Relaxed point defects in SbAsS2Se (P21)

Each is one defect in a periodic cell, named by the atoms that it adds and removes. Nearby atoms may have rearranged, and its site needn't be the most stable one. Unless it was free, the lattice is the bulk crystal's, which may come from another functional.

One S vacancy (As12S23Sb12Se12, charge +2), relaxed in r2SCAN+rVV10:
59
Lattice="0 -9.7783 0 -12.2219 0 0.0096 0.1008 0 -12.8319" pbc="T T T"
As -5.718 -6.691 -12.461
Sb -9.305 -6.487 -12.254
S -10.24 -8.719 -11.869
S -4.836 -8.707 -11.871
Se -4.569 -2.975 -11.947
S -1.03 -0.894 -11.944
Se -1.428 -7.016 -11.663
S -7.805 -1.12 -11.576
Sb -0.021 -3.088 -11.324
As -8.809 -3.03 -10.972
Sb -0.002 -8.874 -10.445
As -3.239 -8.029 -10.367
S -4.127 -6.063 -9.769
S -1.755 -3.76 -9.692
Se -10.516 -1.911 -9.625
S -7.244 -3.796 -9.483
Se -7.428 -7.844 -9.361
Sb -2.898 -1.675 -9.133
As -6.308 -1.827 -8.834
As -5.608 -6.729 -8.201
S -10.403 -8.408 -7.747
Se -4.559 -2.989 -7.562
S -4.752 -8.715 -7.506
Sb -8.782 -6.651 -7.454
Se -1.577 -6.86 -7.416
S -1.154 -0.996 -7.432
S -7.845 -1.135 -7.302
Sb -0.069 -3.195 -6.973
As -8.855 -3.059 -6.717
As -3.205 -7.96 -5.995
Sb -12.013 -8.017 -5.863
S -4.257 -6.041 -5.397
Se -10.555 -1.911 -5.406
Se -7.652 -7.895 -5.256
S -11.008 -5.809 -5.271
S -1.813 -3.791 -5.309
S -7.275 -3.844 -5.225
Sb -2.892 -1.63 -4.962
As -6.34 -1.869 -4.573
As -5.818 -6.716 -3.944
Sb -9.335 -6.465 -3.523
S -4.944 -8.718 -3.299
Se -4.541 -2.995 -3.255
S -10.316 -8.677 -3.226
Se -1.637 -6.853 -3.167
S -1.179 -0.928 -3.244
S -7.885 -1.167 -3.099
Sb -0.109 -3.123 -2.777
As -8.928 -3.074 -2.482
As -3.328 -7.982 -1.823
Sb -12.106 -8.136 -1.614
S -4.295 -6.046 -1.189
S -11.077 -5.862 -1.189
Se -10.59 -1.909 -1.157
S -1.803 -3.735 -1.011
Se -7.637 -7.732 -0.911
S -7.396 -3.82 -0.947
Sb -3.2 -1.755 -0.93
As -6.456 -1.844 -0.313

One S vacancy (As12S23Sb12Se12), loosely relaxed in r2SCAN+rVV10:
59
Lattice="0 -9.7783 0 -12.2219 0 0.0096 0.1008 0 -12.8319" pbc="T T T"
As -5.718 -6.821 -12.508
Sb -9.188 -6.517 -12.196
S -4.789 -8.818 -11.891
Se -4.572 -3.009 -11.847
S -10.349 -8.616 -11.738
S -1.135 -1.004 -11.702
S -7.868 -1.193 -11.639
Se -1.769 -6.789 -11.502
Sb -0.114 -3.228 -11.235
As -8.873 -3.11 -11.007
As -3.384 -8.14 -10.254
Sb -12.06 -7.972 -10.015
Se -10.558 -1.962 -9.673
Se -7.264 -7.863 -9.564
S -10.877 -5.815 -9.574
S -1.868 -3.819 -9.559
S -7.27 -3.869 -9.547
Sb -2.934 -1.647 -9.144
As -6.32 -1.903 -8.869
As -5.18 -6.934 -8.705
Sb -8.993 -6.501 -7.961
S -10.198 -8.607 -7.563
Se -4.596 -3 -7.552
S -1.137 -0.943 -7.527
S -4.75 -8.786 -7.442
Se -1.572 -6.806 -7.39
S -7.875 -1.192 -7.383
Sb -0.115 -3.154 -7.034
As -8.9 -3.093 -6.748
As -3.198 -7.961 -5.973
Sb -11.944 -8.038 -5.872
S -4.274 -6.051 -5.442
S -10.939 -5.823 -5.371
Se -10.572 -1.926 -5.426
Se -7.561 -7.816 -5.283
S -7.327 -3.856 -5.25
S -1.845 -3.751 -5.349
Sb -2.947 -1.624 -4.889
As -6.378 -1.888 -4.6
As -5.802 -6.759 -3.945
Sb -9.21 -6.491 -3.672
S -4.865 -8.753 -3.325
Se -4.621 -2.958 -3.304
S -10.331 -8.618 -3.183
Se -1.593 -6.802 -3.176
S -1.175 -0.934 -3.236
S -7.915 -1.179 -3.086
Sb -0.157 -3.144 -2.73
As -8.946 -3.083 -2.462
As -3.267 -7.998 -1.858
Sb -12.084 -8.019 -1.536
S -4.305 -6.11 -1.212
S -1.884 -3.771 -1.056
Se -10.619 -1.936 -1.117
Se -7.6 -7.855 -0.957
S -11.045 -5.817 -1.031
S -7.367 -3.866 -0.984
Sb -2.983 -1.647 -0.561
As -6.422 -1.904 -0.311

One S vacancy (As12S23Sb12Se12, charge +1, atomic moments summing to 0.5 μB), loosely relaxed in r2SCAN+rVV10:
59
Lattice="0 -9.7783 0 -12.2219 0 0.0096 0.1008 0 -12.8319" pbc="T T T"
As -5.662 -6.743 -12.5
Sb -9.138 -6.509 -12.272
Se -4.538 -3.012 -11.862
S -10.195 -8.657 -11.78
S -4.742 -8.714 -11.815
Se -1.497 -6.88 -11.808
S -1.088 -0.987 -11.772
S -7.816 -1.189 -11.643
Sb -0.082 -3.211 -11.31
As -8.841 -3.096 -11.014
As -3.149 -7.95 -10.412
Sb -11.979 -8.084 -10.152
S -11.032 -5.812 -9.707
S -1.863 -3.826 -9.662
Se -10.548 -1.954 -9.708
S -7.269 -3.862 -9.52
Se -7.509 -7.787 -9.295
Sb -2.92 -1.665 -9.208
As -6.322 -1.895 -8.873
Sb -9.373 -6.388 -7.969
Se -4.568 -3.004 -7.594
S -1.141 -0.949 -7.575
S -4.773 -8.723 -7.514
S -10.32 -8.592 -7.507
As -6.144 -6.966 -7.511
Se -1.584 -6.821 -7.398
S -7.869 -1.176 -7.374
Sb -0.108 -3.141 -7.059
As -8.9 -3.071 -6.763
As -3.186 -7.956 -5.994
Sb -12.044 -8.066 -5.808
Se -7.468 -7.829 -5.379
S -1.817 -3.745 -5.352
Se -10.582 -1.909 -5.446
S -4.214 -6.054 -5.326
S -11.084 -5.804 -5.272
S -7.331 -3.867 -5.269
Sb -2.94 -1.63 -4.911
As -6.351 -1.91 -4.634
As -5.757 -6.794 -3.843
Sb -9.323 -6.414 -3.645
S -4.836 -8.794 -3.282
S -10.245 -8.663 -3.325
Se -4.6 -2.967 -3.318
S -1.169 -0.919 -3.246
Se -1.546 -6.878 -3.122
S -7.869 -1.186 -3.108
Sb -0.131 -3.121 -2.773
As -8.917 -3.071 -2.478
As -3.238 -8.035 -1.788
Sb -11.98 -8.148 -1.602
S -4.248 -6.092 -1.239
S -10.926 -5.882 -1.215
S -1.843 -3.774 -1.094
Se -10.591 -1.921 -1.146
S -7.342 -3.859 -0.994
Se -7.525 -7.845 -0.939
Sb -2.962 -1.665 -0.598
As -6.384 -1.9 -0.32

One S vacancy (As12S23Sb12Se12, charge -2), relaxed in r2SCAN+rVV10:
59
Lattice="0 -9.7783 0 -12.2219 0 0.0096 0.1008 0 -12.8319" pbc="T T T"
Sb -8.988 -6.567 -12.321
As -5.53 -6.675 -12.081
Se -1.213 -6.815 -11.936
Se -4.564 -2.926 -11.901
S -1.047 -0.991 -11.811
S -10.171 -8.632 -11.733
S -7.866 -1.227 -11.657
S -4.777 -8.705 -11.503
Sb -0.115 -3.283 -11.374
As -8.887 -3.153 -11.05
As -3.91 -7.015 -10.218
Sb -11.986 -7.991 -10.119
S -1.925 -3.826 -9.773
Se -10.579 -2.05 -9.712
S -7.282 -3.917 -9.585
Se -7.552 -7.941 -9.457
S -10.867 -5.836 -9.533
Sb -2.871 -1.624 -9.146
As -6.34 -1.944 -8.926
As -5.652 -6.971 -8.393
Sb -9.179 -6.556 -7.799
Se -1.726 -6.835 -7.687
Se -4.577 -3.03 -7.644
S -4.85 -8.915 -7.474
S -1.137 -1.098 -7.477
S -7.902 -1.257 -7.424
S -10.315 -8.653 -7.325
Sb -0.124 -3.436 -6.97
As -8.879 -3.187 -6.776
As -3.157 -8.052 -6.203
Sb -12.032 -7.831 -5.701
S -4.174 -6.17 -5.477
S -11.02 -5.628 -5.497
Se -10.603 -2.04 -5.498
S -7.285 -3.883 -5.281
S -1.86 -3.813 -5.244
Se -7.384 -7.986 -5.136
Sb -2.917 -1.622 -4.931
As -6.369 -1.887 -4.664
As -5.652 -6.832 -3.924
S -10.581 -8.569 -3.532
Sb -9.021 -6.746 -3.4
Se -4.625 -2.933 -3.32
S -1.163 -0.92 -3.277
S -4.714 -8.758 -3.158
S -7.953 -1.186 -3.195
Se -1.608 -6.778 -2.926
Sb -0.133 -3.133 -2.795
As -8.94 -3.103 -2.532
As -3.26 -7.924 -1.578
Se -7.756 -7.888 -1.285
Sb -12.109 -7.892 -1.223
S -10.816 -5.77 -1.155
Se -10.587 -1.919 -1.186
S -1.89 -3.725 -1.122
S -4.292 -6.033 -0.98
S -7.34 -3.837 -1.05
Sb -2.942 -1.578 -0.607
As -6.43 -1.866 -0.362

One S vacancy (As12S23Sb12Se12, charge -1, atomic moments summing to 0.5 μB), loosely relaxed in r2SCAN+rVV10:
59
Lattice="0 -9.7783 0 -12.2219 0 0.0096 0.1008 0 -12.8319" pbc="T T T"
As -5.717 -6.839 -12.494
Sb -9.151 -6.535 -12.171
S -4.708 -8.832 -11.94
Se -4.571 -2.995 -11.855
S -10.303 -8.645 -11.751
Se -1.588 -6.835 -11.699
S -1.136 -1.022 -11.672
S -7.876 -1.219 -11.638
Sb -0.125 -3.29 -11.239
As -8.867 -3.141 -10.985
As -3.299 -8.117 -10.341
Sb -12.039 -7.964 -10.078
Se -10.566 -1.987 -9.681
S -10.874 -5.802 -9.632
S -1.884 -3.845 -9.58
Se -7.325 -7.899 -9.512
S -7.264 -3.87 -9.517
Sb -2.928 -1.623 -9.184
As -6.325 -1.887 -8.853
As -5.199 -7.008 -8.784
Sb -9.036 -6.523 -7.964
S -1.13 -0.948 -7.557
S -4.68 -8.813 -7.479
S -10.266 -8.586 -7.487
Se -4.593 -2.97 -7.542
Se -1.57 -6.777 -7.377
S -7.898 -1.179 -7.384
Sb -0.143 -3.173 -7.052
As -8.916 -3.098 -6.759
As -3.201 -7.923 -5.979
Sb -11.996 -7.985 -5.789
S -4.322 -6.039 -5.472
S -1.874 -3.729 -5.354
Se -10.6 -1.939 -5.436
Se -7.563 -7.844 -5.252
S -10.955 -5.789 -5.302
S -7.341 -3.851 -5.256
Sb -2.955 -1.588 -4.896
As -6.394 -1.876 -4.618
As -5.812 -6.759 -3.941
Sb -9.212 -6.505 -3.642
S -4.838 -8.728 -3.3
Se -4.629 -2.927 -3.312
S -10.367 -8.602 -3.161
S -1.182 -0.927 -3.23
Se -1.575 -6.762 -3.138
S -7.935 -1.177 -3.1
Sb -0.168 -3.146 -2.736
As -8.955 -3.086 -2.472
As -3.257 -7.948 -1.815
Sb -12.104 -7.981 -1.457
S -4.329 -6.068 -1.181
S -1.892 -3.75 -1.058
Se -10.626 -1.949 -1.116
Se -7.59 -7.872 -0.954
S -10.999 -5.8 -1.004
S -7.366 -3.87 -1.004
Sb -2.975 -1.607 -0.545
As -6.43 -1.906 -0.315

One S vacancy (As12S23Sb12Se12, charge +2), relaxed in HSE06:
59
Lattice="0 -9.7783 0 -12.2219 0 0.0096 0.1008 0 -12.8319" pbc="T T T"
As -5.4 -6.883 -12.391
Sb -9.02 -6.462 -12.243
S -1.341 -0.825 -11.951
S -4.588 -8.981 -11.885
Se -4.651 -3.067 -11.932
Se -1.484 -6.995 -11.781
S -10.107 -8.557 -11.709
S -7.873 -1.16 -11.619
Sb -0.195 -2.984 -11.217
As -8.975 -3.002 -11.006
As -2.615 -8.818 -10.796
Sb -11.839 -7.992 -10.083
S -11.026 -5.723 -9.691
S -1.894 -3.803 -9.663
Se -10.65 -1.815 -9.669
S -7.449 -3.801 -9.509
Se -7.506 -7.655 -9.25
Sb -3.059 -1.784 -9.043
As -6.431 -1.891 -8.853
Sb -9.352 -6.288 -7.967
S -4.668 -8.443 -7.767
S -10.285 -8.474 -7.513
As -6.137 -6.811 -7.473
Se -4.734 -3.052 -7.545
S -1.275 -0.982 -7.518
Se -1.492 -6.775 -7.367
S -7.92 -1.133 -7.343
Sb -0.16 -3.106 -6.97
As -8.973 -3.003 -6.73
As -3.168 -7.93 -6.099
Sb -11.998 -8.009 -5.801
Se -7.362 -7.827 -5.425
Se -10.655 -1.859 -5.423
S -4.159 -6.073 -5.314
S -7.417 -3.829 -5.271
S -1.854 -3.752 -5.318
S -11.026 -5.793 -5.225
Sb -2.995 -1.669 -4.879
As -6.404 -1.918 -4.601
As -5.69 -6.852 -3.863
Sb -9.244 -6.41 -3.67
S -4.739 -8.833 -3.331
S -10.146 -8.629 -3.344
Se -4.659 -3.053 -3.342
S -1.275 -0.963 -3.206
Se -1.464 -6.91 -3.133
S -7.902 -1.204 -3.082
Sb -0.181 -3.11 -2.734
As -8.997 -3.057 -2.477
As -3.141 -8.119 -1.857
Sb -11.862 -8.109 -1.642
S -4.126 -6.217 -1.211
S -10.763 -5.9 -1.243
Se -10.659 -1.881 -1.177
S -1.867 -3.764 -1.053
S -7.491 -3.854 -0.965
Se -7.359 -7.832 -0.764
Sb -3.218 -1.793 -0.789
As -6.507 -1.931 -0.313

One S vacancy (As12S23Sb12Se12, charge +1, atomic moments summing to 0.5 μB), loosely relaxed in HSE06:
59
Lattice="0 -9.7783 0 -12.2219 0 0.0096 0.1008 0 -12.8319" pbc="T T T"
As -5.644 -6.733 -12.517
Sb -9.15 -6.52 -12.322
Se -4.551 -2.983 -11.87
S -4.714 -8.677 -11.824
S -10.197 -8.636 -11.805
Se -1.462 -6.938 -11.83
S -1.105 -1.006 -11.768
S -7.825 -1.211 -11.633
Sb -0.096 -3.188 -11.277
As -8.846 -3.103 -11.012
As -3.113 -7.944 -10.439
Sb -11.953 -8.073 -10.182
S -11.014 -5.839 -9.7
S -1.856 -3.796 -9.658
Se -10.553 -1.982 -9.712
S -7.292 -3.848 -9.515
Se -7.532 -7.793 -9.218
Sb -2.916 -1.67 -9.184
As -6.342 -1.897 -8.881
Sb -9.388 -6.403 -7.966
Se -4.586 -2.956 -7.599
S -1.151 -0.981 -7.56
S -10.323 -8.576 -7.48
S -4.797 -8.65 -7.505
As -6.184 -6.926 -7.456
Se -1.557 -6.838 -7.378
S -7.868 -1.189 -7.371
Sb -0.116 -3.14 -7.02
As -8.897 -3.072 -6.764
As -3.19 -7.954 -6.004
Sb -12.044 -8.072 -5.821
Se -7.439 -7.825 -5.369
Se -10.583 -1.938 -5.449
S -4.2 -6.061 -5.342
S -11.075 -5.847 -5.275
S -7.345 -3.847 -5.269
S -1.821 -3.731 -5.347
Sb -2.935 -1.641 -4.881
As -6.362 -1.911 -4.631
As -5.741 -6.79 -3.87
Sb -9.307 -6.431 -3.683
S -4.82 -8.77 -3.299
S -10.231 -8.645 -3.34
Se -4.609 -2.959 -3.34
S -1.179 -0.944 -3.239
Se -1.553 -6.902 -3.122
S -7.874 -1.208 -3.106
Sb -0.142 -3.111 -2.741
As -8.914 -3.079 -2.471
As -3.246 -8.038 -1.797
Sb -11.967 -8.14 -1.65
S -4.235 -6.108 -1.241
S -10.915 -5.91 -1.249
Se -10.596 -1.943 -1.159
S -1.853 -3.753 -1.094
S -7.36 -3.839 -0.984
Se -7.498 -7.812 -0.936
Sb -2.962 -1.669 -0.568
As -6.401 -1.899 -0.313

One S vacancy (As12S23Sb12Se12), relaxed in HSE06:
59
Lattice="0 -9.7783 0 -12.2219 0 0.0096 0.1008 0 -12.8319" pbc="T T T"
As -5.708 -6.816 -12.517
Sb -9.202 -6.529 -12.223
S -4.78 -8.787 -11.903
Se -4.586 -2.978 -11.858
S -10.351 -8.604 -11.741
S -1.142 -1.029 -11.699
S -7.873 -1.212 -11.624
Se -1.739 -6.803 -11.469
Sb -0.124 -3.216 -11.211
As -8.875 -3.116 -11.002
As -3.385 -8.13 -10.262
Sb -12.037 -7.972 -10.036
Se -10.566 -1.991 -9.683
Se -7.259 -7.825 -9.566
S -10.876 -5.84 -9.582
S -1.861 -3.811 -9.563
S -7.292 -3.851 -9.531
Sb -2.928 -1.673 -9.119
As -6.338 -1.906 -8.867
As -5.151 -6.946 -8.738
Sb -9.021 -6.516 -7.997
S -10.19 -8.606 -7.556
Se -4.61 -2.972 -7.559
S -4.739 -8.769 -7.461
S -1.151 -0.969 -7.52
Se -1.55 -6.826 -7.378
S -7.878 -1.212 -7.373
Sb -0.13 -3.145 -7.003
As -8.898 -3.1 -6.739
As -3.197 -7.964 -5.998
Sb -11.924 -8.022 -5.901
S -4.265 -6.066 -5.467
S -10.929 -5.84 -5.376
Se -10.581 -1.952 -5.438
Se -7.55 -7.788 -5.263
S -1.849 -3.736 -5.345
S -7.342 -3.826 -5.231
Sb -2.942 -1.635 -4.857
As -6.391 -1.875 -4.591
As -5.784 -6.752 -3.959
Sb -9.222 -6.508 -3.699
S -4.847 -8.721 -3.335
Se -4.633 -2.93 -3.31
S -10.329 -8.61 -3.194
Se -1.591 -6.833 -3.16
S -1.19 -0.965 -3.221
S -7.919 -1.194 -3.071
Sb -0.166 -3.138 -2.702
As -8.942 -3.087 -2.456
As -3.271 -7.997 -1.852
Sb -12.063 -8.003 -1.568
S -4.3 -6.118 -1.212
S -1.885 -3.754 -1.057
Se -10.623 -1.963 -1.129
S -11.035 -5.835 -1.038
S -7.383 -3.838 -0.966
Se -7.6 -7.817 -0.947
Sb -2.977 -1.661 -0.533
As -6.437 -1.894 -0.302

One S vacancy (As12S23Sb12Se12, charge -1, atomic moments summing to 0.5 μB), relaxed in HSE06:
59
Lattice="0 -9.7783 0 -12.2219 0 0.0096 0.1008 0 -12.8319" pbc="T T T"
As -5.692 -6.842 -12.485
Sb -9.148 -6.543 -12.201
S -4.69 -8.795 -11.93
Se -4.588 -2.964 -11.866
S -10.274 -8.636 -11.765
Se -1.544 -6.861 -11.709
S -1.141 -1.053 -11.66
S -7.878 -1.233 -11.623
Sb -0.137 -3.28 -11.212
As -8.867 -3.143 -10.988
As -3.278 -8.078 -10.342
Sb -12.011 -7.965 -10.128
Se -10.575 -2.027 -9.691
S -10.881 -5.826 -9.636
S -1.881 -3.824 -9.577
Se -7.365 -7.862 -9.506
S -7.286 -3.849 -9.506
Sb -2.931 -1.641 -9.159
As -6.343 -1.888 -8.855
As -5.217 -7.015 -8.818
Sb -9.078 -6.53 -7.994
Se -4.608 -2.942 -7.556
S -1.148 -0.975 -7.552
S -4.668 -8.792 -7.514
S -10.266 -8.581 -7.477
Se -1.556 -6.803 -7.372
S -7.902 -1.201 -7.375
Sb -0.154 -3.158 -7.018
As -8.91 -3.102 -6.751
As -3.207 -7.94 -6.008
Sb -11.988 -7.98 -5.824
S -4.306 -6.062 -5.486
S -1.875 -3.72 -5.351
Se -10.604 -1.966 -5.448
S -10.96 -5.813 -5.303
Se -7.555 -7.812 -5.226
S -7.352 -3.82 -5.239
Sb -2.948 -1.605 -4.87
As -6.41 -1.862 -4.608
As -5.791 -6.754 -3.95
Sb -9.227 -6.519 -3.664
S -4.821 -8.699 -3.304
Se -4.643 -2.894 -3.322
S -10.359 -8.597 -3.166
S -1.194 -0.956 -3.226
Se -1.574 -6.796 -3.114
S -7.939 -1.19 -3.085
Sb -0.183 -3.137 -2.706
As -8.948 -3.09 -2.466
As -3.258 -7.955 -1.805
Sb -12.078 -7.972 -1.487
S -4.31 -6.085 -1.176
S -1.9 -3.733 -1.056
Se -10.63 -1.978 -1.129
S -10.989 -5.822 -1.008
S -7.379 -3.837 -0.985
Se -7.572 -7.831 -0.945
Sb -2.966 -1.62 -0.51
As -6.444 -1.889 -0.307

One S vacancy (As12S23Sb12Se12, charge -2), loosely relaxed in HSE06:
59
Lattice="0 -9.7783 0 -12.2219 0 0.0096 0.1008 0 -12.8319" pbc="T T T"
Sb -8.998 -6.554 -12.367
As -5.528 -6.694 -12.084
Se -1.19 -6.842 -11.957
Se -4.573 -2.901 -11.909
S -10.149 -8.607 -11.766
S -1.064 -1.02 -11.797
S -7.871 -1.243 -11.648
S -4.769 -8.706 -11.504
Sb -0.122 -3.266 -11.339
As -8.876 -3.163 -11.05
Sb -11.942 -7.98 -10.172
As -3.927 -7.015 -10.238
S -1.914 -3.818 -9.757
Se -10.575 -2.074 -9.727
S -7.289 -3.891 -9.577
Se -7.537 -7.93 -9.455
S -10.848 -5.856 -9.549
Sb -2.866 -1.656 -9.116
As -6.355 -1.933 -8.919
As -5.64 -6.959 -8.407
Sb -9.174 -6.565 -7.836
Se -1.713 -6.862 -7.669
Se -4.597 -3.009 -7.654
S -4.83 -8.887 -7.506
S -1.138 -1.141 -7.47
S -7.909 -1.275 -7.413
S -10.318 -8.625 -7.325
Sb -0.134 -3.43 -6.948
As -8.87 -3.199 -6.767
As -3.163 -8.059 -6.209
Sb -12.029 -7.803 -5.726
S -4.174 -6.19 -5.487
S -11.019 -5.636 -5.508
Se -10.6 -2.074 -5.507
S -7.295 -3.861 -5.262
S -1.865 -3.811 -5.246
Se -7.374 -7.962 -5.1
Sb -2.913 -1.648 -4.905
As -6.385 -1.878 -4.656
As -5.634 -6.825 -3.918
S -10.592 -8.531 -3.529
Sb -9.027 -6.74 -3.41
Se -4.639 -2.906 -3.329
S -1.173 -0.956 -3.269
S -4.693 -8.73 -3.156
S -7.953 -1.197 -3.179
Se -1.623 -6.792 -2.9
Sb -0.148 -3.134 -2.761
As -8.932 -3.105 -2.527
As -3.263 -7.932 -1.565
Se -7.768 -7.837 -1.326
Sb -12.118 -7.877 -1.246
Se -10.592 -1.948 -1.197
S -10.837 -5.783 -1.148
S -1.894 -3.713 -1.114
S -4.277 -6.05 -0.955
S -7.349 -3.812 -1.037
Sb -2.938 -1.594 -0.584
As -6.444 -1.859 -0.354
